Relaxed surfaces of NpSb (Fm-3m)

Miller indices refer to the conventional cell with roughly a = 6.4 Å. A slab's termination, or an adsorbate's site, needn't be the most stable one. Unless it was free, the lattice is the bulk crystal's, which may come from another functional.

A (100) slab (8 Np and 8 Sb atoms, net moment 32 μB), relaxed in RPBE:
16
Lattice="6.3601 0 0 0 6.3601 0 0 0 24.777" pbc="T T F"
Sb 3.18 0 7.488
Sb 0 3.18 7.488
Np 0 0 7.822
Np 3.18 3.18 7.822
Np 3.18 0 10.702
Np 0 3.18 10.702
Sb 0 0 10.914
Sb 3.18 3.18 10.914
Sb 3.18 0 13.863
Sb 0 3.18 13.863
Np 0 0 14.075
Np 3.18 3.18 14.075
Np 3.18 0 16.956
Np 0 3.18 16.956
Sb 0 0 17.289
Sb 3.18 3.18 17.289

A (100) slab with H added as an adsorbate (1 H, 8 Np and 8 Sb atoms, net moment 24.3 μB), relaxed in RPBE with the first 8 atoms held:
17
Lattice="6.3601 0 0 0 6.3601 0 0 0 24.777" pbc="T T F"
Sb 3.18 0 6.238
Sb 0 3.18 6.238
Np 0 0 6.572
Np 3.18 3.18 6.572
Np 3.18 0 9.452
Np 0 3.18 9.452
Sb 0 0 9.664
Sb 3.18 3.18 9.664
Sb 0.003 3.18 12.632
Sb 3.181 0 12.683
Np 0.001 0 12.785
Np 3.186 3.18 12.783
Np 6.358 3.18 15.743
Sb 6.355 0 15.949
Np 3.176 0 15.951
Sb 3.176 3.18 15.952
H 3.182 0 17.962

A (100) slab with CO added as an adsorbate (1 C, 8 Np, 1 O and 8 Sb atoms, net moment 16 μB), relaxed in RPBE with the first 8 atoms held:
18
Lattice="6.3601 0 0 0 6.3601 0 0 0 24.777" pbc="T T F"
Sb 3.18 0 6.238
Sb 0 3.18 6.238
Np 0 0 6.572
Np 3.18 3.18 6.572
Np 3.18 0 9.452
Np 0 3.18 9.452
Sb 0 0 9.664
Sb 3.18 3.18 9.664
Sb 3.178 6.353 12.643
Sb 6.355 3.186 12.659
Np 0.001 0.007 12.831
Np 3.171 3.169 12.831
Np 3.154 0 15.754
Np 0.007 3.177 15.851
Sb 3.182 3.177 16.051
Sb 6.333 6.354 16.056
C 0.624 3.743 18.202
O 0.876 3.975 19.304
